Relaxed crystal structures

Sr2CaTi3Si3 (P63/mcm), relaxed in r2SCAN:
{"group": "P6_3/mcm", "cell": {"a": 7.931, "c": 8.037}, "sites": [["Sr", "4d", "1/3", "2/3", 0], ["Ti", "6g", 0.3299, 0, 0.25], ["Si", "6g", 0.6691, 0, 0.25], ["Ca", "2b", 0, 0, 0]]}

Ti3AgAu2Al3 (Cmcm), relaxed in r2SCAN:
{"group": "Cmcm", "cell": {"a": 11.979, "b": 9.426, "c": 5.42}, "sites": [["Ti", "4c", 0, 0.2985, 0.25], ["Ti", "8g", 0.1728, 0.7963, 0.25], ["Ag", "4a", 0, 0, 0], ["Au", "8e", 0.3353, 0, 0], ["Al", "4c", 0, 0.6088, 0.25], ["Al", "8g", 0.1662, 0.0989, 0.25]]}

Ti3AgAu2Al3 (Cmcm), relaxed in r2SCAN:
{"group": "Cmcm", "cell": {"a": 13.274, "b": 7.649, "c": 5.83}, "sites": [["Ag", "4c", 0, 0.3351, 0.25], ["Au", "8g", 0.1659, 0.8327, 0.25], ["Ti", "4a", 0, 0, 0], ["Ti", "8e", 0.3312, 0, 0], ["Al", "4c", 0, 0.6665, 0.25], ["Al", "8g", 0.1662, 0.1675, 0.25]]}

Li2Ti3Si3C (P63/mcm), relaxed in r2SCAN:
{"group": "P6_3/mcm", "cell": {"a": 7.461, "c": 4.918}, "sites": [["Li", "4d", "1/3", "2/3", 0], ["Ti", "6g", 0.2325, 0, 0.25], ["Si", "6g", 0.5898, 0, 0.25], ["C", "2b", 0, 0, 0]]}

LiTiSi (P63/mmc), relaxed in r2SCAN:
{"group": "P6_3/mmc", "cell": {"a": 4.445, "c": 5.178}, "sites": [["Li", "2a", 0, 0, 0], ["Ti", "2c", "1/3", "2/3", 0.25], ["Si", "2d", "1/3", "2/3", 0.75]]}

Na2LiTi3As3 (P63/mcm), relaxed in r2SCAN:
{"group": "P6_3/mcm", "cell": {"a": 8.143, "c": 5.48}, "sites": [["Na", "4d", "1/3", "2/3", 0], ["Ti", "6g", 0.2893, 0, 0.25], ["As", "6g", 0.6509, 0, 0.25], ["Li", "2b", 0, 0, 0]]}

LiTiAs (P63/mmc), relaxed in r2SCAN:
{"group": "P6_3/mmc", "cell": {"a": 4.506, "c": 5.348}, "sites": [["Li", "2a", 0, 0, 0], ["Ti", "2c", "1/3", "2/3", 0.25], ["As", "2d", "1/3", "2/3", 0.75]]}

Na2LiTi3C3 (Cmcm), relaxed in r2SCAN:
{"group": "Cmcm", "cell": {"a": 10.213, "b": 6.197, "c": 9.685}, "sites": [["Na", "8e", 0.3329, 0, 0], ["Li", "4a", 0, 0, 0], ["Ti", "4c", 0, 0.2966, 0.25], ["Ti", "8g", 0.165, 0.8018, 0.25], ["C", "4c", 0, 0.6252, 0.25], ["C", "8g", 0.1673, 0.1278, 0.25]]}

Na2LiTi3C3 (Cmcm), no spin, relaxed in r2SCAN:
{"group": "Cmcm", "cell": {"a": 9.894, "b": 6.284, "c": 9.883}, "sites": [["Na", "8e", 0.3333, 0, 0], ["Li", "4a", 0, 0, 0], ["Ti", "4c", 0, 0.2778, 0.25], ["Ti", "8g", 0.1646, 0.7829, 0.25], ["C", "4c", 0, 0.6016, 0.25], ["C", "8g", 0.1677, 0.1039, 0.25]]}

Ti3W2Si3C (P63/mcm), relaxed in r2SCAN:
{"group": "P6_3/mcm", "cell": {"a": 7.377, "c": 5.177}, "sites": [["W", "4d", "1/3", "2/3", 0], ["Ti", "6g", 0.23, 0, 0.25], ["Si", "6g", 0.5935, 0, 0.25], ["C", "2b", 0, 0, 0]]}

Ti5CuSb3 (P63/mcm), relaxed in PBEsol:
{"group": "P6_3/mcm", "cell": {"a": 8.076, "c": 5.43}, "sites": [["Ti", "4d", "1/3", "2/3", 0], ["Ti", "6g", 0.2682, 0, 0.25], ["Sb", "6g", 0.6173, 0, 0.25], ["Cu", "2b", 0, 0, 0]]}
